Relaxed surfaces of FeGa3O6 (P-1)

Miller indices refer to the conventional cell with roughly a = 6.4 Å, b = 6.1 Å, c = 6.6 Å, alpha = 62.5°, beta = 95.5°, gamma = 76.1°. A slab's termination, or an adsorbate's site, needn't be the most stable one. Unless it was free, the lattice is the bulk crystal's, which may come from another functional.

A (100) slab (8 Fe, 24 Ga and 48 O atoms), relaxed in r2SCAN:
80
Lattice="6.5985 0 0 -0.9899 10.7946 0 0 0 24.295" pbc="T T F"
O 4.208 1.243 7.103
O 1.198 2.804 7.121
O 5.574 3.961 7.144
O 0.414 6.64 7.103
O 4.002 8.201 7.121
O 1.779 9.358 7.144
O 6.437 0.085 7.157
O 2.642 5.482 7.157
Ga 6.001 2.023 7.389
Ga 0.806 4.724 7.386
Ga 2.207 7.42 7.389
Ga 3.61 10.121 7.386
Fe 2.705 2.02 7.975
Ga 4.112 4.72 8.006
Fe 5.509 7.417 7.975
Ga 0.317 10.117 8.006
O 2.016 0.668 9.079
O 3.42 3.362 9.075
O 4.82 6.065 9.079
O -0.374 8.76 9.075
O 5.984 2.026 9.289
O 0.794 4.736 9.285
O 2.19 7.424 9.289
O 3.599 10.134 9.285
Ga 5.307 0.67 10.326
Fe 0.116 3.37 10.342
Ga 1.513 6.067 10.326
Fe 2.92 8.768 10.342
Ga 1.939 0.7 11.035
Ga 3.356 3.405 11.025
Ga 4.743 6.097 11.035
Ga -0.438 8.802 11.025
O 3.867 1.414 11.224
O 1.589 2.608 11.171
O 5.231 4.142 11.239
O 2.95 5.317 11.166
O 0.073 6.812 11.224
O 4.393 8.005 11.171
O 1.437 9.54 11.239
O -0.844 10.715 11.166
O 2.102 0.626 13.071
O 5.824 2.121 13.129
O 3.542 3.296 13.056
O 0.587 4.83 13.124
O 4.907 6.024 13.071
O 2.03 7.518 13.129
O -0.252 8.693 13.056
O 3.391 10.227 13.124
Ga 4.031 1.341 13.26
Ga 5.418 4.033 13.27
Ga 0.237 6.738 13.26
Ga 1.624 9.431 13.27
Ga 0.663 1.371 13.969
Fe 2.06 4.068 13.953
Ga 3.467 6.768 13.969
Fe 4.864 9.465 13.953
O 6.584 0.014 15.006
O 1.381 2.702 15.01
O 2.79 5.412 15.006
O 4.185 8.099 15.01
O 3.954 1.373 15.216
O 5.354 4.076 15.22
O 0.16 6.77 15.216
O 1.56 9.473 15.22
Fe 3.265 0.021 16.32
Ga 4.662 2.719 16.289
Fe 6.069 5.418 16.32
Ga 0.868 8.116 16.289
Ga 6.567 0.018 16.907
Ga 1.369 2.714 16.909
Ga 2.773 5.415 16.906
Ga 4.174 8.111 16.909
O 6.132 1.956 17.138
O 2.337 7.353 17.138
O 1.761 0.798 17.192
O 3.2 3.477 17.151
O 0.978 4.634 17.174
O 4.566 6.195 17.192
O -0.594 8.875 17.151
O 3.782 10.031 17.174

A (100) slab with OH added as an adsorbate (8 Fe, 24 Ga, 1 H and 49 O atoms, net moment 1 μB), relaxed in r2SCAN with the first 40 atoms held:
82
Lattice="6.5985 0 0 -0.9899 10.7946 0 0 0 24.295" pbc="T T F"
O 6.437 0.085 5.907
O 4.208 1.243 5.853
O 1.198 2.804 5.871
O 5.574 3.961 5.894
O 2.642 5.482 5.907
O 0.414 6.64 5.853
O 4.002 8.201 5.871
O 1.779 9.358 5.894
Ga 6.001 2.023 6.139
Ga 0.806 4.724 6.136
Ga 2.207 7.42 6.139
Ga 3.61 10.121 6.136
Fe 2.705 2.02 6.725
Fe 5.509 7.417 6.725
Ga 4.112 4.72 6.756
Ga 0.317 10.117 6.756
O 2.016 0.668 7.829
O 3.42 3.362 7.825
O 4.82 6.065 7.829
O -0.374 8.76 7.825
O 5.984 2.026 8.039
O 0.794 4.736 8.035
O 2.19 7.424 8.039
O 3.599 10.134 8.035
Ga 5.307 0.67 9.076
Fe 0.116 3.37 9.092
Ga 1.513 6.067 9.076
Fe 2.92 8.768 9.092
Ga 1.939 0.7 9.785
Ga 3.356 3.405 9.775
Ga 4.743 6.097 9.785
Ga -0.438 8.802 9.775
O 1.589 2.608 9.921
O 2.95 5.317 9.916
O 4.393 8.005 9.921
O -0.844 10.715 9.916
O 3.867 1.414 9.974
O 5.231 4.142 9.989
O 0.073 6.812 9.974
O 1.437 9.54 9.989
O 2.113 0.642 11.808
O 3.539 3.274 11.814
O 4.901 6.025 11.818
O -0.254 8.702 11.8
O 5.786 2.119 11.907
O 0.565 4.856 11.876
O 2.022 7.529 11.866
O 3.382 10.232 11.873
Ga 4.009 1.322 12.029
Ga 5.404 4.041 12.02
Ga 0.229 6.766 12.037
Ga 1.616 9.437 12.054
Ga 0.676 1.402 12.675
Fe 2.055 4.093 12.653
Ga 3.449 6.765 12.696
Fe 4.853 9.461 12.686
O 0.012 0.031 13.676
O 1.368 2.743 13.714
O 2.802 5.396 13.73
O 4.193 8.078 13.725
O 5.337 4.061 13.961
O 0.198 6.845 14.001
O 1.556 9.516 13.989
O 3.864 1.271 14.1
Ga 4.619 2.717 15.03
Fe 6.093 5.441 15.011
Ga 0.926 8.201 15.168
Fe 2.234 10.78 15.29
Ga 6.548 0.079 15.536
Ga 1.326 2.798 15.601
Ga 2.803 5.403 15.631
Ga 4.2 8.06 15.612
O 3.848 10.07 15.677
O 1.704 0.913 15.822
O 2.406 7.28 15.846
O 6.106 1.982 15.863
O 3.181 3.493 15.898
O 0.973 4.66 15.907
O 4.615 6.164 15.927
O -0.667 8.894 15.905
O 1.736 9.652 16.674
H 0.963 10.019 17.117

A (100) slab with OH added as an adsorbate (8 Fe, 24 Ga, 1 H and 49 O atoms, net moment 1 μB), relaxed in r2SCAN with the first 40 atoms held:
82
Lattice="6.5985 0 0 -0.9899 10.7946 0 0 0 24.295" pbc="T T F"
O 6.437 0.085 5.907
O 4.208 1.243 5.853
O 1.198 2.804 5.871
O 5.574 3.961 5.894
O 2.642 5.482 5.907
O 0.414 6.64 5.853
O 4.002 8.201 5.871
O 1.779 9.358 5.894
Ga 6.001 2.023 6.139
Ga 0.806 4.724 6.136
Ga 2.207 7.42 6.139
Ga 3.61 10.121 6.136
Fe 2.705 2.02 6.725
Fe 5.509 7.417 6.725
Ga 4.112 4.72 6.756
Ga 0.317 10.117 6.756
O 2.016 0.668 7.829
O 3.42 3.362 7.825
O 4.82 6.065 7.829
O -0.374 8.76 7.825
O 5.984 2.026 8.039
O 0.794 4.736 8.035
O 2.19 7.424 8.039
O 3.599 10.134 8.035
Ga 5.307 0.67 9.076
Fe 0.116 3.37 9.092
Ga 1.513 6.067 9.076
Fe 2.92 8.768 9.092
Ga 1.939 0.7 9.785
Ga 3.356 3.405 9.775
Ga 4.743 6.097 9.785
Ga -0.438 8.802 9.775
O 1.589 2.608 9.921
O 2.95 5.317 9.916
O 4.393 8.005 9.921
O -0.844 10.715 9.916
O 3.867 1.414 9.974
O 5.231 4.142 9.989
O 0.073 6.812 9.974
O 1.437 9.54 9.989
O 2.111 0.623 11.813
O 3.549 3.293 11.795
O 4.899 6.037 11.834
O -0.261 8.689 11.822
O 5.824 2.128 11.867
O 0.573 4.834 11.867
O 2.036 7.517 11.907
O 3.405 10.211 11.899
Ga 4.042 1.329 12.007
Ga 5.409 4.038 12.002
Ga 0.233 6.744 12.007
Ga 1.627 9.427 12.025
Ga 0.664 1.368 12.696
Fe 2.057 4.064 12.665
Ga 3.484 6.802 12.776
Fe 4.858 9.435 12.776
O 6.588 0.034 13.748
O 1.379 2.706 13.732
O 2.798 5.39 13.728
O 4.194 8.094 13.879
O 3.946 1.388 13.955
O 5.347 4.058 13.973
O 0.148 6.749 13.975
O 1.574 9.463 13.968
Fe 6.066 5.378 15.027
Ga 0.876 8.106 15.036
Fe 3.27 0.023 15.055
Ga 4.648 2.705 15.058
Ga 1.365 2.691 15.63
Ga 2.738 5.394 15.607
Ga 6.587 0.031 15.651
O 4.62 6.071 15.845
O 1.773 0.815 15.931
O 6.135 1.97 15.885
O 3.176 3.48 15.895
O 0.944 4.612 15.855
O 2.314 7.275 15.861
Ga 4.2 8.176 15.871
O -0.543 8.932 15.866
O 3.792 10.108 15.92
O 4.318 7.681 17.69
H 3.426 7.46 17.99

A (100) slab with OH added as an adsorbate (8 Fe, 24 Ga, 1 H and 49 O atoms, net moment 1 μB), relaxed in r2SCAN with the first 40 atoms held:
82
Lattice="6.5985 0 0 -0.9899 10.7946 0 0 0 24.295" pbc="T T F"
O 6.437 0.085 5.907
O 4.208 1.243 5.853
O 1.198 2.804 5.871
O 5.574 3.961 5.894
O 2.642 5.482 5.907
O 0.414 6.64 5.853
O 4.002 8.201 5.871
O 1.779 9.358 5.894
Ga 6.001 2.023 6.139
Ga 0.806 4.724 6.136
Ga 2.207 7.42 6.139
Ga 3.61 10.121 6.136
Fe 2.705 2.02 6.725
Fe 5.509 7.417 6.725
Ga 4.112 4.72 6.756
Ga 0.317 10.117 6.756
O 2.016 0.668 7.829
O 3.42 3.362 7.825
O 4.82 6.065 7.829
O -0.374 8.76 7.825
O 5.984 2.026 8.039
O 0.794 4.736 8.035
O 2.19 7.424 8.039
O 3.599 10.134 8.035
Ga 5.307 0.67 9.076
Fe 0.116 3.37 9.092
Ga 1.513 6.067 9.076
Fe 2.92 8.768 9.092
Ga 1.939 0.7 9.785
Ga 3.356 3.405 9.775
Ga 4.743 6.097 9.785
Ga -0.438 8.802 9.775
O 1.589 2.608 9.921
O 2.95 5.317 9.916
O 4.393 8.005 9.921
O -0.844 10.715 9.916
O 3.867 1.414 9.974
O 5.231 4.142 9.989
O 0.073 6.812 9.974
O 1.437 9.54 9.989
O 2.095 0.621 11.834
O 3.549 3.292 11.8
O 4.908 6.026 11.812
O -0.258 8.705 11.818
O 5.831 2.108 11.893
O 0.59 4.83 11.859
O 2.028 7.521 11.873
O 3.404 10.227 11.902
Ga 4.034 1.338 12.008
Ga 5.426 4.028 12.009
Ga 0.233 6.742 12.004
Ga 1.627 9.432 12.016
Fe 2.061 4.065 12.686
Ga 3.466 6.767 12.706
Ga 0.654 1.351 12.763
Fe 4.881 9.485 12.763
O 2.793 5.406 13.743
O 1.39 2.708 13.759
O 4.185 8.084 13.763
O 6.589 0.021 13.852
O 5.355 4.09 13.948
O 3.953 1.387 13.962
O 0.17 6.759 13.954
O 1.559 9.468 13.971
Fe 3.213 0.054 15.039
Ga 4.666 2.74 15.021
Ga 0.882 8.096 15.036
Fe 6.081 5.412 15.058
Ga 2.778 5.405 15.646
Ga 1.359 2.744 15.654
Ga 4.2 8.049 15.658
Ga 0.013 0.009 15.811
O 6.135 2.018 15.882
O 3.204 3.484 15.899
O 0.983 4.648 15.928
O 4.577 6.162 15.948
O 2.349 7.326 15.881
O -0.594 8.83 15.877
O 3.713 9.952 15.874
O 1.791 0.84 15.972
O 4.922 10.64 17.645
H 5.407 0.657 17.817

A (100) slab (8 Fe, 24 Ga and 48 O atoms), relaxed in HSE06+D4 with the first 40 atoms held:
80
Lattice="6.5985 0 0 -0.9899 10.7946 0 0 0 24.295" pbc="T T F"
O 6.437 0.085 5.907
O 4.208 1.243 5.853
O 1.198 2.804 5.871
O 5.574 3.961 5.894
O 2.642 5.482 5.907
O 0.414 6.64 5.853
O 4.002 8.201 5.871
O 1.779 9.358 5.894
Ga 6.001 2.023 6.139
Ga 0.806 4.724 6.136
Ga 2.207 7.42 6.139
Ga 3.61 10.121 6.136
Fe 2.705 2.02 6.725
Fe 5.509 7.417 6.725
Ga 4.112 4.72 6.756
Ga 0.317 10.117 6.756
O 2.016 0.668 7.829
O 3.42 3.362 7.825
O 4.82 6.065 7.829
O -0.374 8.76 7.825
O 5.984 2.026 8.039
O 0.794 4.736 8.035
O 2.19 7.424 8.039
O 3.599 10.134 8.035
Ga 5.307 0.67 9.076
Fe 0.116 3.37 9.092
Ga 1.513 6.067 9.076
Fe 2.92 8.768 9.092
Ga 1.939 0.7 9.785
Ga 3.356 3.405 9.775
Ga 4.743 6.097 9.785
Ga -0.438 8.802 9.775
O 1.589 2.608 9.921
O 2.95 5.317 9.916
O 4.393 8.005 9.921
O -0.844 10.715 9.916
O 3.867 1.414 9.974
O 5.231 4.142 9.989
O 0.073 6.812 9.974
O 1.437 9.54 9.989
O 2.105 0.625 11.794
O 5.821 2.123 11.837
O 3.545 3.294 11.782
O 0.585 4.831 11.834
O 4.91 6.022 11.794
O 2.027 7.521 11.837
O -0.249 8.692 11.782
O 3.389 10.228 11.835
Ga 4.035 1.339 11.977
Ga 5.421 4.032 11.988
Ga 0.241 6.736 11.977
Ga 1.627 9.429 11.988
Fe 2.058 4.07 12.643
Fe 4.862 9.467 12.643
Ga 0.66 1.373 12.662
Ga 3.464 6.771 12.662
O 6.58 0.017 13.686
O 1.378 2.706 13.69
O 2.786 5.414 13.686
O 4.183 8.103 13.69
O 3.954 1.372 13.916
O 5.353 4.076 13.921
O 0.16 6.77 13.916
O 1.559 9.474 13.921
Fe 3.262 0.022 15.006
Ga 4.661 2.719 14.973
Fe 6.066 5.419 15.006
Ga 0.866 8.116 14.973
Ga 6.565 0.02 15.575
Ga 1.367 2.716 15.577
Ga 2.771 5.417 15.575
Ga 4.171 8.113 15.577
O 6.133 1.955 15.81
O 3.195 3.481 15.821
O 0.976 4.635 15.846
O 2.338 7.353 15.81
O -0.599 8.878 15.821
O 3.78 10.032 15.846
O 1.759 0.801 15.862
O 4.563 6.198 15.862

A (100) slab with OH added as an adsorbate (8 Fe, 24 Ga, 1 H and 49 O atoms, net moment 1 μB), relaxed in HSE06+D4 with the first 40 atoms held:
82
Lattice="6.5985 0 0 -0.9899 10.7946 0 0 0 24.295" pbc="T T F"
O 6.437 0.085 5.907
O 4.208 1.243 5.853
O 1.198 2.804 5.871
O 5.574 3.961 5.894
O 2.642 5.482 5.907
O 0.414 6.64 5.853
O 4.002 8.201 5.871
O 1.779 9.358 5.894
Ga 6.001 2.023 6.139
Ga 0.806 4.724 6.136
Ga 2.207 7.42 6.139
Ga 3.61 10.121 6.136
Fe 2.705 2.02 6.725
Fe 5.509 7.417 6.725
Ga 4.112 4.72 6.756
Ga 0.317 10.117 6.756
O 2.016 0.668 7.829
O 3.42 3.362 7.825
O 4.82 6.065 7.829
O -0.374 8.76 7.825
O 5.984 2.026 8.039
O 0.794 4.736 8.035
O 2.19 7.424 8.039
O 3.599 10.134 8.035
Ga 5.307 0.67 9.076
Fe 0.116 3.37 9.092
Ga 1.513 6.067 9.076
Fe 2.92 8.768 9.092
Ga 1.939 0.7 9.785
Ga 3.356 3.405 9.775
Ga 4.743 6.097 9.785
Ga -0.438 8.802 9.775
O 1.589 2.608 9.921
O 2.95 5.317 9.916
O 4.393 8.005 9.921
O -0.844 10.715 9.916
O 3.867 1.414 9.974
O 5.231 4.142 9.989
O 0.073 6.812 9.974
O 1.437 9.54 9.989
O 2.113 0.622 11.789
O 5.823 2.127 11.822
O 3.549 3.292 11.774
O 0.577 4.834 11.827
O 4.903 6.033 11.802
O -0.256 8.689 11.794
O 3.402 10.213 11.849
O 2.033 7.521 11.86
Ga 4.045 1.329 11.973
Ga 5.416 4.035 11.979
Ga 0.239 6.739 11.978
Ga 1.631 9.428 11.99
Ga 0.661 1.374 12.642
Fe 2.056 4.066 12.617
Ga 3.475 6.79 12.706
Fe 4.858 9.443 12.697
O 6.579 0.034 13.676
O 1.371 2.711 13.672
O 2.786 5.398 13.674
O 4.188 8.091 13.783
O 3.949 1.382 13.903
O 5.346 4.07 13.913
O 0.149 6.756 13.919
O 1.576 9.471 13.917
Fe 3.259 0.032 14.995
Ga 4.652 2.716 14.974
Fe 6.077 5.389 14.988
Ga 0.867 8.115 14.961
Ga 2.722 5.389 15.547
Ga 6.577 0.04 15.565
Ga 1.364 2.701 15.562
Ga 4.173 8.189 15.718
O 6.132 1.967 15.804
O 3.179 3.47 15.812
O 0.958 4.611 15.845
O 2.312 7.303 15.797
O -0.567 8.934 15.776
O 1.764 0.816 15.857
O 4.565 6.07 15.86
O 3.778 10.096 15.856
O 4.417 7.496 17.529
H 3.544 7.186 17.809
